Relaxed structures: amorphous SiO2/HfO2 with an oxide layer of 75% Ba and 25% P

Each slab has the added oxide between SiO2 below and HfO2 above. Learned potentials melted, quenched and relaxed it. DFT then relaxed only its middle, for up to 12 steps.

A slab (Ba6Hf24O107P2Si24), relaxed in r2SCAN:
163
Lattice="10.5 0 0 0 10.5 0 0 0 30" pbc="T T F"
O 5.676 0.878 5.19
O 5.989 3.707 5.323
O 4.788 8.552 5.406
O 7.83 5.786 5.598
O 5.156 6.067 5.953
O -0.001 6.681 6.045
Si 5.198 10.013 6.01
Si 5.959 2.256 6.073
Si 6.423 5.077 6.099
O 2.629 6.923 6.085
Si 4.192 7.309 6.312
O 8.448 8.192 6.446
O 2.158 2.069 6.467
O 1.403 4.589 6.462
Si 8.938 6.659 6.453
O 8.978 0.225 6.681
O 7.445 2.252 6.696
O 3.774 10.405 6.679
Si 1.363 6.176 6.785
O 10.113 2.678 6.988
O 6.44 9.789 7.031
Si 1.163 3.161 7.149
O 4.737 2.256 7.173
Si 8.029 9.513 7.239
Si 3.377 1.341 7.263
Si 8.837 1.728 7.293
O 6.666 4.734 7.693
O 4.245 7.67 7.91
O 8.926 6.031 7.963
O 1.363 6.406 8.413
O 6.693 7.176 8.534
Si 7.486 5.762 8.647
O 1.645 3.34 8.704
O 2.813 1.052 8.76
O 8.263 9.516 8.849
O 8.643 1.626 8.901
Si 5.213 7.354 9.15
Si 7.687 0.497 9.622
O 6.184 1.222 9.698
Si 2.418 2.339 9.74
O 10.4 4.831 9.914
Si 0.93 6.042 9.89
O 4.548 6.028 9.853
O 7.856 5.116 10.089
O 3.905 2.744 10.231
O 5.451 8.388 10.387
O 0.287 7.392 10.511
Si 5.349 2.154 10.82
O 2.166 5.61 10.834
O 1.361 1.958 10.914
Si 9.188 4.71 10.965
O 7.952 0.272 11.166
O 6.178 3.464 11.312
Si 3.679 5.853 11.257
Ba 2.118 9.451 11.269
O 9.351 3.177 11.517
Si 5.512 7.661 11.885
O 6.256 6.228 12.022
O 3.9 7.306 12.038
O 9.079 8.602 11.988
O 4.987 1.208 12.065
Si 0.164 2.261 12.092
O 9.426 5.876 12.13
Si 10.169 7.379 12.074
O 10.195 0.639 12.313
O 4.188 4.732 12.278
Si 8.886 10.167 12.309
Si 5.835 4.618 12.468
O 6.178 8.769 12.826
O 0.841 7.849 13.009
O 3.343 10.053 13.177
O 0.648 2.955 13.393
Si 4.332 0.754 13.518
O 8.039 10.219 13.706
O 6.436 4.301 13.868
P 6.718 9.476 14.133
O 5.706 0.11 14.358
O 3.822 1.87 14.497
Ba 8.883 4.067 14.8
O 6.943 8.52 15.225
Ba 1.649 9.423 15.248
Ba 1.995 3.435 15.724
O 10.417 5.71 15.801
O 0.203 1.014 15.927
O 8.344 1.868 16.379
Ba 5.708 2.082 16.412
O 3.773 8.971 16.549
Ba 5.229 6.734 16.566
P 9.75 1.622 16.936
O 7.69 5.554 16.91
O 4.134 4.134 16.987
O 0.403 8.291 17.036
Hf 9.471 6.793 17.068
O 10.305 3.062 17.258
O 9.701 0.746 18.25
O 5.111 0.559 18.353
Hf 3.795 9.514 18.397
O 2.012 0.16 18.538
O 2.146 2.905 18.628
Hf 7.468 4.507 18.736
O 2.047 5.36 18.726
O 9.514 5.62 18.699
O 9.065 8.218 18.668
O 5.637 5.501 18.775
O 6.178 2.966 18.927
Hf 3.832 4.216 18.936
Hf 0.469 9.194 18.887
O 5.03 8.082 18.988
Hf 0.407 3.984 19.141
O 2.307 8.215 19.117
O 8.858 3.182 19.44
Hf 5.538 1.378 20.11
Hf 2.214 1.452 20.128
Hf 9.241 1.402 20.261
O 3.942 2.697 20.33
Hf 1.975 6.646 20.279
Hf 5.767 6.853 20.3
Hf 9.016 7.019 20.308
O 0.511 2.567 20.535
O 0.32 7.905 20.504
O 0.313 0.069 20.617
O 7.402 0.629 20.61
O 7.473 5.414 20.572
O 3.865 0.119 20.659
O 3.851 5.689 20.658
O 7.336 7.966 20.668
O 0.418 5.325 20.761
O 2.134 1.338 22.363
O 5.634 1.341 22.364
O 9.127 1.343 22.364
O 2.135 6.588 22.362
O 5.633 6.591 22.362
O 9.126 6.592 22.363
O 2.139 4.062 22.555
O 5.639 4.064 22.56
O 9.138 4.066 22.56
O 2.139 9.312 22.556
O 5.64 9.315 22.56
O 9.137 9.316 22.56
Hf 0.389 5.178 22.847
Hf 3.888 5.179 22.847
Hf 7.387 5.182 22.849
Hf 0.389 10.428 22.847
Hf 3.89 10.429 22.848
Hf 7.387 10.432 22.851
Hf 2.139 2.593 23.947
Hf 5.638 2.594 23.95
Hf 9.137 2.596 23.949
Hf 2.139 7.842 23.945
Hf 5.639 7.842 23.949
Hf 9.137 7.845 23.948
O 0.385 1.299 24.317
O 3.889 1.299 24.319
O 7.384 1.302 24.324
O 0.385 6.549 24.315
O 3.888 6.548 24.318
O 7.383 6.552 24.322
O 0.391 3.74 24.373
O 3.886 3.741 24.374
O 7.39 3.744 24.375
O 0.391 8.99 24.373
O 3.888 8.99 24.374
O 7.39 8.993 24.376

A slab (Ba6Hf24O107P2Si24), relaxed in r2SCAN:
163
Lattice="10.5 0 0 0 10.5 0 0 0 30" pbc="T T F"
O 8.543 4.627 5.328
O 10.306 6.548 5.35
O 1.223 1.496 5.359
O 0.797 4.043 5.352
O 3.434 2.932 5.643
O 5.775 4.204 5.588
O 0.224 9.252 5.687
Si 10.056 5 5.832
Si 1.808 2.898 5.968
Si 1.114 0.074 6.14
Si 7.151 4.893 6.152
O 6.842 6.506 6.184
O 2.092 7.518 6.18
Si 0.482 7.724 6.232
O 2.669 10.062 6.193
Si 4.738 3.371 6.546
O 4.549 8.046 6.49
Si 3.081 8.616 6.827
Si 5.918 7.465 7.121
O 5.706 2.26 7.316
O 0.391 0.531 7.508
O 10.038 4.964 7.463
O 1.788 3.089 7.605
O 7.397 4.171 7.598
O 6.677 8.809 7.603
O 8.363 1.619 7.693
O 4.088 4.281 7.742
O 0.072 7.45 7.807
Si 7.131 2.637 8.083
Si 9.507 0.617 8.316
O 5.611 6.534 8.413
O 2.691 8.867 8.393
O 8.942 9.605 8.42
Si 2.647 4.184 8.477
O 1.87 5.605 8.467
Si 0.286 5.98 8.488
Si 7.537 9.067 8.948
O 6.762 10.46 9.418
O 7.122 2.655 9.731
O 9.863 1.208 9.751
O 4.62 1.879 9.927
Si 3.268 8.798 9.925
O 2.833 3.772 10.018
O 10.341 5.835 9.997
Si 5.696 6.947 9.971
O 7.063 7.938 10.04
Si 5.502 0.527 10.259
O 4.152 7.463 10.308
O 4.386 9.894 10.262
O 2.21 1.197 10.438
Si 3.283 2.386 10.698
O 1.997 9.114 10.923
O 5.96 5.769 11.005
Si 10.023 1.836 11.21
O 0.127 3.344 11.16
O 8.462 4.84 11.248
Si 7.109 2.311 11.348
Si 10.086 4.913 11.34
Si 1.812 0.113 11.587
O 6.213 0.98 11.638
O 8.578 1.951 11.921
O 0.341 0.665 12.046
Si 7.054 5.061 12.004
O 6.468 3.535 12.188
O 3.317 2.687 12.303
O 0.216 5.629 12.597
O 2.823 0.202 12.839
Ba 2.797 5.952 13.348
O 7.22 5.797 13.378
Si 3.275 1.607 13.57
Ba 9.087 7.445 13.926
O 4.861 1.566 13.991
O 2.354 1.906 14.832
O 4.701 7.257 14.812
O 5.499 9.855 14.884
O 1.419 7.602 14.959
P 5.543 0.867 15.262
O 3.42 4.384 15.265
O 6.935 1.421 15.399
Ba 6.493 4.315 15.429
Si 5.669 8.308 15.54
O 7.23 7.943 15.579
O 10.417 9.56 15.672
P 0.577 8.237 16.081
Ba 10.053 1.652 16.248
O 4.586 1.188 16.413
Hf 3.264 2.888 16.514
O 9.98 7.251 16.49
O 8.486 3.65 16.893
Ba 3.306 6.508 16.863
O 5.157 8.499 17.109
O 1.409 3.158 17.251
O 1.523 8.455 17.314
O 4.887 3.879 17.365
Ba 8.243 8.731 17.895
O 6.444 0.042 18.809
Hf 8.466 3.932 18.756
O 3.305 2.597 18.941
O 6.767 5.218 18.901
O 10.439 10.172 18.894
O 10.274 5.03 18.955
O 2.934 5.079 19.022
Hf 4.91 9.267 18.952
O 3.139 10.41 18.953
O 9.833 2.444 19.221
Hf 1.375 3.64 19.208
Hf 5.086 3.782 19.327
Hf 1.623 9.096 19.256
O 6.941 2.72 19.445
O 3.4 7.839 19.356
O 6.019 7.927 19.853
O 8.627 7.361 20.089
O 1.168 7.469 20.384
Hf 10.257 0.911 20.46
Hf 6.575 1.039 20.504
Hf 3.228 1.234 20.521
Hf 6.882 6.365 20.531
Hf 10.112 6.184 20.582
Hf 2.986 6.293 20.551
O 1.427 2.22 20.652
O 4.915 2.344 20.833
O 4.903 5.276 20.891
O 8.412 0.205 20.976
O 8.464 4.927 21.046
O 1.478 10.221 21.024
O 4.883 10.281 20.965
O 1.411 4.97 21.056
O 3.174 0.967 22.666
O 6.679 0.968 22.666
O 10.167 0.971 22.671
O 3.183 6.222 22.671
O 6.678 6.221 22.675
O 10.177 6.223 22.68
O 3.178 3.694 22.856
O 6.677 3.693 22.865
O 10.174 3.697 22.869
O 3.173 8.942 22.865
O 6.677 8.94 22.867
O 10.172 8.943 22.872
Hf 4.926 10.056 23.148
Hf 1.428 4.813 23.155
Hf 4.927 4.811 23.153
Hf 8.425 4.812 23.161
Hf 1.423 10.06 23.154
Hf 8.423 10.06 23.155
Hf 3.175 2.225 24.247
Hf 6.674 2.22 24.252
Hf 10.173 2.224 24.255
Hf 3.176 7.473 24.258
Hf 6.675 7.473 24.261
Hf 10.174 7.476 24.265
O 1.423 0.932 24.622
O 4.926 0.928 24.617
O 8.421 0.929 24.628
O 1.433 6.181 24.63
O 4.926 6.178 24.631
O 8.424 6.18 24.637
O 1.428 3.373 24.677
O 4.922 3.37 24.678
O 8.423 3.372 24.685
O 1.424 8.624 24.685
O 4.925 8.622 24.681
O 8.423 8.624 24.689

A slab (Ba6Hf24O107P2Si24), relaxed in r2SCAN:
163
Lattice="10.5 0 0 0 10.5 0 0 0 30" pbc="T T F"
O 4.267 8.167 5.311
O 4.216 2.88 5.44
O 5.078 5.465 5.365
O 3.462 0.288 5.554
O 1.594 2.156 5.834
O 9.48 2.924 5.752
O 6.843 3.628 5.804
Si 5.203 6.975 5.991
O 1.657 8.867 5.95
Si 3.172 1.799 6.111
Si 5.261 3.991 6.065
O 6.788 7.422 6.093
Si 3.259 9.254 6.062
O 10.28 0.239 6.187
O 8.656 5.58 6.274
O 9.494 8.159 6.323
Si 0.085 1.847 6.383
Si 8.335 3.964 6.379
Si 0.212 9.227 6.674
Si 8.275 7.118 6.755
O 4.516 6.729 7.43
O 3.715 9.208 7.632
O 3.427 1.845 7.722
O 4.916 3.97 7.677
O 0.013 2.103 7.984
O 8.313 3.641 7.959
O 0.502 9.185 8.292
O 8.092 7.309 8.375
Si 3.869 7.798 8.43
O 6.935 10.094 8.486
Si 4.4 2.756 8.65
Si 9.313 2.744 8.853
O 2.362 7.375 8.858
O 5.733 1.923 9.045
Si 6.98 0.786 9.449
Si 1.063 8.186 9.383
O 8.376 1.687 9.569
Si 8.729 7.081 9.804
O 10.334 7.224 9.797
O 10.179 3.675 9.905
O 4.598 7.966 9.897
O 3.581 3.238 9.97
O 8.326 5.608 10.357
Ba 5.387 5.215 10.472
O 1.488 9.14 10.618
O 7.939 8.112 10.758
O 7.016 0.372 11.12
Si 0.367 4.129 11.294
O 1.202 5.532 11.372
Si 4.312 8.116 11.521
Si 3.104 2.967 11.56
O 1.488 3.01 11.679
O 9.707 9.992 11.742
O 7.008 4.079 11.924
Si 8.255 5.042 11.922
O 3.15 7.077 11.902
Si 0.654 9.347 11.998
O 3.519 1.473 12.087
O 5.709 7.519 12.134
Si 7.326 7.812 12.219
O 4.05 9.527 12.218
Si 8.196 10.496 12.209
O 3.968 3.991 12.407
O 9.649 4.343 12.358
Si 1.709 6.56 12.551
O 7.977 6.439 12.738
O 0.649 7.856 12.669
O 1.576 10.308 12.935
Si 3.154 0.158 12.968
O 7.624 9.145 13.071
O 8.322 1.159 13.271
Ba 6.095 2.327 13.429
O 1.859 6.006 14.013
O 3.584 0.376 14.506
O 6.376 4.569 14.923
Ba 3.17 4.071 15.119
O 8.438 6.106 15.22
O 0.608 3.49 15.416
O 5.968 0.284 15.541
O 8.562 3.608 15.635
Ba 8.501 0.423 15.699
P 7.615 4.938 15.699
Ba 0.282 7.075 15.935
Si 4.431 0.284 15.974
Ba 5.987 7.523 16.309
P 9.997 3.568 16.39
O 3.974 1.617 16.801
O 3.84 5.719 16.759
O 9.021 8.837 16.818
O 4.071 9.434 16.847
O 9.825 2.302 17.239
O 7.277 5.234 17.17
O 10.054 4.802 17.296
O 2.325 3.715 18.538
O 7.623 0.254 18.602
O 4.913 3.744 18.587
O 10.052 7.154 18.614
O 2.243 7.268 18.57
O 4.838 7.265 18.638
O 10.19 0.158 18.711
Hf 3.75 5.481 18.661
O 7.505 7.335 18.67
O 2.595 0.237 18.772
Hf 3.615 2.123 18.751
Hf 8.693 5.594 18.803
Hf 3.513 8.857 18.8
Hf 9.001 8.931 18.792
O 7.96 3.593 18.93
Hf 8.954 1.796 19.069
O 5.218 1.76 19.979
O 5.119 9.217 20.035
Hf 6.295 3.714 20.118
O 10.365 5.221 20.092
Hf 0.973 7.126 20.146
Hf 1.116 0.163 20.173
Hf 6.215 7.265 20.195
Hf 6.447 0.181 20.259
O 10.498 2.109 20.271
Hf 1.222 3.764 20.252
O 5.209 5.466 20.312
O 10.47 8.898 20.373
O 2.52 2.036 20.631
O 2.427 5.485 20.611
O 7.666 5.551 20.598
O 2.452 8.916 20.623
O 7.699 1.87 20.724
O 7.676 8.973 20.656
O 1.288 0.218 22.306
O 6.538 0.215 22.306
O 1.288 3.716 22.308
O 6.536 3.717 22.308
O 1.288 7.217 22.305
O 6.538 7.213 22.305
O 3.816 0.217 22.507
O 9.068 0.214 22.506
O 3.816 3.72 22.506
O 9.066 3.711 22.507
O 3.817 7.217 22.504
O 9.066 7.214 22.503
Hf 2.705 1.968 22.79
Hf 7.955 1.962 22.792
Hf 2.705 5.469 22.791
Hf 7.955 5.463 22.79
Hf 2.705 8.966 22.791
Hf 7.956 8.965 22.79
Hf 0.044 0.212 23.893
Hf 5.291 0.215 23.893
Hf 0.042 3.711 23.893
Hf 5.29 3.717 23.894
Hf 0.041 7.213 23.892
Hf 5.293 7.215 23.892
O 1.339 1.964 24.264
O 4.145 1.969 24.319
O 6.586 1.964 24.262
O 9.398 1.962 24.318
O 1.339 5.467 24.264
O 4.148 5.469 24.317
O 6.59 5.468 24.265
O 9.399 5.463 24.315
O 1.339 8.964 24.264
O 4.147 8.965 24.317
O 6.588 8.968 24.262
O 9.398 8.963 24.317

A slab (Ba6Hf24O107P2Si24), relaxed in r2SCAN:
163
Lattice="10.5 0 0 0 10.5 0 0 0 30" pbc="T T F"
O 6.141 0.869 5.296
O 4.824 8.987 5.417
O 6.362 3.542 5.523
O 5.346 5.989 5.474
O 8.602 1.873 5.583
O 3.577 0.885 5.916
Si 7.016 2.098 5.923
Si 4.957 0.007 6.024
O 10.083 3.88 6.046
O 0.947 1.643 6.057
O 9.335 6.486 6.107
Si 5.143 7.518 6.084
O 1.465 5.712 6.15
Si 9.977 2.309 6.392
Si 5.979 4.816 6.452
Si 10.425 5.354 6.602
O 6.708 7.78 6.564
Si 2.174 0.802 6.737
O 1.809 9.721 6.709
O 3.753 7.246 6.947
Si 7.979 6.825 6.982
O 7.331 5.355 7.172
Si 2.366 6.455 7.301
O 6.782 2.084 7.536
O 5.356 10.391 7.622
O 5.014 4.557 7.733
O 1.222 7.476 7.846
O 9.706 1.882 7.938
Si 1.21 9.049 8.056
O 10.347 5.186 8.218
O 2.41 1.189 8.333
O 8.545 7.534 8.302
O 10.334 9.829 8.332
Si 6.513 0.741 8.393
O 2.702 5.34 8.428
O 7.905 10.429 8.411
Si 9.359 0.531 8.773
Si 4.13 4.897 9.049
O 2.071 9.449 9.395
Si 2.423 0.484 9.803
Si 10.227 4.967 9.819
O 4.703 6.254 9.761
O 5.979 0.78 9.9
Si 8.835 7.377 9.87
O 4.04 3.781 10.217
O 10.361 7.936 10.212
O 9.312 0.953 10.333
O 8.89 5.785 10.26
O 4.697 8.664 10.328
O 10.262 3.441 10.356
O 7.656 8.152 10.627
O 1.36 1.352 10.659
O 0.929 5.667 10.727
Si 5.091 10.164 10.741
O 3.688 0.488 10.804
Si 10.405 1.933 11.025
Si 4.332 7.125 11.128
Si 1.021 7.262 11.184
O 2.615 7.554 11.348
Si 4.731 4.218 11.701
O 6.289 4.169 11.688
Si 6.859 8.468 12.015
O 6.141 9.97 12.013
O 3.937 5.622 12.09
O 5.624 7.421 12.234
O 10.217 2.034 12.593
O 0.339 7.566 12.636
Ba 7.465 2.421 12.781
O 4.125 3.07 12.775
Ba 1.608 3.954 12.783
O 8.105 8.558 13.06
Si 9.533 7.918 13.611
O 8.938 6.431 14.031
Si 4.351 2.878 14.428
O 0.619 5.383 14.547
O 9.037 3.957 14.589
Ba 2.614 7.237 14.701
O 10.107 8.858 14.747
O 3.497 1.493 14.839
O 5.892 2.801 14.777
P 9.648 5.315 14.947
O 3.461 4.093 15.05
Ba 0.081 1.072 15.24
O 3.604 9.519 15.157
P 3.519 0.302 15.938
O 9.296 5.718 16.361
O 2.177 0.38 16.701
Ba 7.232 4.047 16.706
Ba 8.43 8.36 16.837
O 4.691 0.561 16.878
O 2.015 6.021 16.871
O 8.996 0.469 16.954
O 1.617 2.926 17.035
Hf 3.034 4.304 17.076
O 4.972 5.242 17.219
O 10.471 7.953 18.447
O 3.74 2.692 18.472
O 6.83 10.226 18.53
Hf 1.62 1.536 18.565
O 6.862 2.295 18.645
O 10.119 2.531 18.607
O 6.617 7.465 18.579
O 3.437 7.796 18.624
Hf 1.533 6.73 18.704
Hf 8.681 0.983 18.806
Hf 5.188 0.93 18.893
Hf 4.972 6.397 18.862
O 3.068 5.212 19.104
O 0.283 0.139 19.25
O 3.124 0.245 19.298
O 8.353 4.641 19.58
O 0.594 5.376 19.732
Hf 10.096 3.784 20.134
O 5.363 4.829 20.127
Hf 6.891 8.806 20.119
Hf 3.572 3.646 20.238
Hf 10.204 8.883 20.21
Hf 3.49 9.004 20.249
Hf 6.927 3.536 20.27
O 8.551 10.069 20.253
O 1.701 2.646 20.422
O 5.238 10.066 20.412
O 1.635 7.954 20.602
O 5.107 2.277 20.677
O 5.045 7.579 20.705
O 8.608 7.655 20.722
O 8.575 2.31 20.755
O 3.355 3.56 22.344
O 6.863 3.557 22.342
O 10.361 3.557 22.346
O 3.355 8.809 22.34
O 6.863 8.807 22.338
O 10.36 8.806 22.34
O 3.363 1.034 22.534
O 6.864 1.032 22.536
O 10.364 1.03 22.535
O 3.363 6.283 22.535
O 6.865 6.281 22.53
O 10.366 6.279 22.536
Hf 5.114 2.149 22.826
Hf 8.615 2.148 22.828
Hf 1.613 2.151 22.828
Hf 1.613 7.4 22.827
Hf 5.115 7.398 22.822
Hf 8.616 7.398 22.823
Hf 3.363 4.816 23.927
Hf 6.865 4.815 23.923
Hf 10.364 4.813 23.929
Hf 3.362 10.065 23.925
Hf 6.864 10.061 23.923
Hf 10.363 10.062 23.925
O 1.612 3.524 24.3
O 5.112 3.524 24.294
O 8.614 3.521 24.298
O 1.611 8.773 24.296
O 5.113 8.773 24.29
O 8.613 8.77 24.293
O 1.614 0.715 24.354
O 5.113 0.713 24.353
O 8.614 0.711 24.355
O 1.616 5.966 24.356
O 5.116 5.964 24.35
O 8.612 5.964 24.352

A slab (Ba6Hf24O107P2Si24), relaxed in r2SCAN:
163
Lattice="10.5 0 0 0 10.5 0 0 0 30" pbc="T T F"
O 1.266 4.502 5.321
O 0.423 7.21 5.43
O 9.204 5.132 5.498
O 2.024 1.841 5.647
O 6.231 4.824 5.686
O 1.295 9.807 5.715
O 7.524 7.031 5.755
O 6.347 9.361 5.836
Si 0.225 5.643 5.886
O 9.134 9.117 5.87
O 3.734 3.728 6.03
Si 7.704 5.474 6.093
Si 2.143 3.384 6.15
Si 0.193 8.676 6.155
O 3.873 10.435 6.238
Si 7.675 8.526 6.316
Si 2.305 0.413 6.38
Si 4.957 4.532 6.715
Si 5.14 9.681 6.912
O 4.251 5.845 7.353
O 0.579 5.734 7.48
O 7.866 5.01 7.641
O 1.551 3.405 7.692
O 4.654 8.32 7.651
O 0.396 8.59 7.746
O 5.615 3.677 7.932
O 7.579 8.41 7.942
O 2.048 0.667 7.964
O 5.914 10.472 8.113
O 7.849 2.363 8.381
Si 4.088 7.032 8.441
Si 7.139 3.821 8.461
Si 1.022 4.642 8.604
O 2.556 7.418 8.791
O 10.3 1.377 8.901
Si 7.001 9.549 8.936
Si 1.189 8.236 9.094
Si 1.218 0.711 9.314
Si 8.771 1.453 9.4
O 8.256 10.442 9.361
O 10.264 4.654 9.652
O 2.257 4.932 9.657
O 4.923 6.632 9.771
O 1.14 9.665 9.883
O 7.248 4.205 10.004
O 0.139 7.332 9.97
O 6.256 9.086 10.279
O 1.892 1.607 10.428
Si 10.239 5.941 10.69
O 8.832 1.871 10.967
O 3.588 9.462 11.054
Si 2.273 5.006 11.302
Si 7.6 4.804 11.427
O 8.783 5.913 11.373
Si 4.993 6.473 11.389
Si 5.094 9.285 11.442
O 4.314 2.187 11.608
Si 2.765 2.09 11.708
O 3.608 5.749 11.833
O 0.937 5.811 11.782
O 6.207 5.492 11.869
O 2.18 3.605 12.028
O 5.237 7.815 12.213
O 7.921 3.634 12.526
O 5.624 10.356 12.541
Si 8.703 2.154 12.554
Ba 1.48 9.153 12.625
O 2.123 1.302 13.008
O 7.847 0.986 13.301
O 10.102 2.27 13.338
Ba 5.141 3.623 13.477
Si 6.545 0.116 13.815
Si 0.991 1.728 14.184
O 10.312 7.926 14.396
O 6.826 9.25 14.613
O 2.3 7.785 14.722
O 0.729 0.271 14.808
O 5.737 1.166 14.839
O 5.349 5.873 14.751
O 1.455 2.878 15.177
O 7.024 3.299 15.232
P 0.914 7.362 15.276
O 0.864 5.848 15.446
Hf 6.162 7.425 15.477
P 6.48 2.101 15.989
Ba 9.45 4.235 15.993
Ba 3.158 4.919 16.144
Ba 9.222 9.785 16.195
Ba 3.074 9.816 16.266
O 7.808 7.068 16.488
O 7.556 1.309 16.639
O 0.808 8 16.719
O 5.232 2.587 16.799
O 4.825 7.852 16.812
O 10.131 3.394 18.229
O 5.518 0.398 18.259
O 10.322 0.585 18.252
O 2.715 3.325 18.313
O 2.709 0.785 18.421
O 6.167 5.881 18.442
O 9.814 5.992 18.39
O 2.767 6.071 18.433
Hf 7.988 7.047 18.518
O 2.776 8.545 18.502
Hf 4.366 1.974 18.654
Hf 1.039 2.148 18.805
Hf 0.958 7.398 18.789
O 9.391 8.525 18.774
Hf 4.581 7.418 18.851
O 6.575 8.399 19.027
O 4.705 3.571 19.857
O 7.966 3.63 19.877
Hf 9.764 4.576 19.895
Hf 9.831 10.145 19.918
Hf 2.779 4.718 19.953
Hf 2.731 9.934 20.025
Hf 6.132 10.115 19.951
Hf 6.367 4.715 20.066
O 0.978 8.839 20.201
O 1.06 3.546 20.318
O 4.466 8.858 20.291
O 7.985 0.402 20.366
O 1.047 6.085 20.387
O 8.02 6.152 20.42
O 1.024 0.882 20.487
O 4.425 0.93 20.482
O 4.456 6.08 20.464
O 2.751 4.93 22.113
O 6.255 4.922 22.116
O 9.751 4.925 22.113
O 2.746 10.176 22.112
O 6.253 10.173 22.118
O 9.743 10.176 22.116
O 2.752 2.2 22.314
O 6.252 2.197 22.321
O 9.749 2.201 22.316
O 6.248 7.447 22.306
O 2.749 7.453 22.298
O 9.747 7.45 22.302
Hf 0.998 1.086 22.602
Hf 4.499 1.086 22.608
Hf 8 1.083 22.609
Hf 0.998 6.335 22.59
Hf 4.497 6.333 22.596
Hf 7.999 6.331 22.596
Hf 2.752 3.672 23.698
Hf 6.253 3.668 23.703
Hf 9.753 3.671 23.7
Hf 2.748 8.916 23.692
Hf 6.25 8.914 23.696
Hf 9.748 8.915 23.695
O 1.003 2.52 24.129
O 4.501 2.52 24.135
O 8.003 2.518 24.137
O 1 4.961 24.064
O 4.499 4.96 24.068
O 8.003 4.959 24.071
O 0.999 7.765 24.118
O 4.496 7.764 24.122
O 7.998 7.762 24.123
O 0.994 10.206 24.067
O 4.494 10.204 24.07
O 7.997 10.203 24.076

A slab (Ba6Hf24O107P2Si24), relaxed in r2SCAN:
163
Lattice="10.5 0 0 0 10.5 0 0 0 30" pbc="T T F"
O 4.432 2.27 5.24
O 1.666 3.479 5.357
O 6.175 0.134 5.525
O 9.395 3.806 5.584
O 7.003 2.709 5.657
O 8.606 9.774 5.909
Si 5.783 1.675 5.967
Si 3.135 2.977 5.973
O 7.207 5.324 6.2
O 6.801 7.912 6.182
O 0.163 8.031 6.231
Si 0.353 3.848 6.308
Si 7.929 3.869 6.31
Si 7.053 9.508 6.351
O 0.58 0.2 6.465
O 3.737 4.37 6.538
Si 10.016 9.482 6.648
O 2.503 6.864 6.684
O 0.433 5.36 6.925
O 2.725 1.775 6.978
Si 6.63 6.561 7.087
Si 0.928 6.899 7.138
Si 3.577 5.791 7.284
O 5.041 6.431 7.375
Si 1.262 1.297 7.468
O 0.365 2.667 7.455
O 5.627 1.62 7.601
O 8.175 3.65 7.897
O 6.676 9.743 7.924
O 9.646 9.429 8.216
O 7.392 6.573 8.531
Si 6.426 0.661 8.659
O 2.892 5.455 8.715
O 0.65 7.372 8.693
O 1.536 0.612 8.896
O 7.923 1.244 8.922
Si 8.059 2.827 9.246
Si 10.222 8.496 9.395
O 3.954 3.26 9.899
O 6.635 3.343 9.865
O 5.543 0.966 10.024
Si 3.373 4.794 10.118
Si 7.796 6.775 10.092
O 8.96 7.911 10.23
O 9.247 3.075 10.312
O 3.234 9.488 10.306
Si 1.908 10.3 10.251
Si 5.325 2.57 10.412
O 0.547 9.332 10.502
O 4.603 5.669 10.641
O 8.454 5.459 10.743
O 6.574 7.218 11.033
O 2.178 4.818 11.197
O 1.849 0.895 11.454
Si 9.033 4.165 11.504
Si 5.36 6.454 11.833
O 5.423 2.694 12.03
O 10.357 4.517 12.332
Ba 4.492 9.954 12.456
O 7.949 3.556 12.557
Si 1.463 4.444 12.602
O 5.957 5.245 12.804
O 4.548 7.405 12.778
Si 1.353 1.407 12.911
Si 6.369 3.693 12.927
O 1.86 2.955 13.033
Ba 9.738 9.185 12.963
O 7.145 9.501 13.059
O 10.305 1.206 13.193
O 1.879 5.435 13.817
O 2.262 0.552 13.977
O 6.221 3.167 14.416
O 10.476 7.177 14.418
P 7.012 9.402 14.578
Si 1.194 6.308 15.033
O 5.547 9.23 15.005
O 7.774 8.103 15.056
O 7.642 0.109 15.257
Ba 8.998 2.321 15.257
Ba 4.963 6.644 15.305
O 4.418 1.711 15.667
O 7.888 5.292 15.729
Si 5.404 2.992 15.831
O 2.324 7.192 15.806
Hf 2.443 1.108 15.89
Hf 9.092 6.866 16.076
O 1.655 2.888 16.243
O 0.355 5.443 16.167
O 4.569 4.277 16.304
O 0.309 0.547 16.377
O 10.202 8.675 16.744
O 6.602 2.846 16.935
O 2.952 10.045 16.897
Ba 5.758 0.055 17.341
P 10.193 10.079 17.418
Hf 2.137 8.285 17.573
O 9.337 3.48 17.7
Hf 0.965 3.977 17.69
Hf 7.654 4.717 17.677
O 8.552 6.481 17.911
O 8.852 0.025 17.959
O 2.601 4.701 18.409
O 3.901 7.85 18.352
Hf 4.349 3.913 18.467
O 5.919 5.346 18.53
O 4.33 1.92 18.623
O 1.067 7.052 18.623
O 0.721 9.884 18.607
O 0.808 2.195 18.899
Hf 9.509 3.031 19.721
O 7.827 4.153 19.785
O 0.199 4.551 19.846
O 5.51 9.841 19.871
Hf 1.269 0.745 20.316
Hf 4.206 8.292 20.255
O 2.892 9.906 20.263
O 4.695 4.134 20.38
Hf 0.843 6.368 20.442
Hf 4.547 1.057 20.474
Ba 8.116 9.463 20.463
Hf 6.261 5.174 20.601
O 5.966 7.161 20.848
O 9.829 1.456 20.9
O 6.213 1.828 21.023
O 2.688 1.9 20.985
O 2.685 7.133 20.98
O 9.783 7.343 20.997
O 0.953 0.495 22.619
O 4.454 0.499 22.619
O 7.96 0.495 22.619
O 0.951 5.745 22.62
O 4.45 5.748 22.618
O 7.96 5.747 22.619
O 0.952 3.023 22.815
O 4.449 3.026 22.812
O 7.95 3.024 22.817
O 0.949 8.273 22.818
O 4.448 8.275 22.815
O 7.946 8.273 22.817
Hf 2.7 1.912 23.102
Hf 6.198 1.914 23.103
Hf 9.701 1.91 23.102
Hf 2.698 7.163 23.104
Hf 6.197 7.162 23.105
Hf 9.698 7.16 23.105
Hf 0.952 4.497 24.204
Hf 4.449 4.498 24.202
Hf 7.953 4.497 24.203
Hf 0.95 9.748 24.204
Hf 4.449 9.748 24.204
Hf 7.95 9.747 24.204
O 2.699 0.543 24.575
O 6.201 0.542 24.573
O 9.701 0.54 24.577
O 2.702 3.351 24.628
O 6.198 3.352 24.628
O 9.701 3.351 24.626
O 2.699 5.793 24.577
O 6.201 5.791 24.574
O 9.702 5.792 24.579
O 2.7 8.602 24.63
O 6.195 8.601 24.632
O 9.697 8.6 24.629
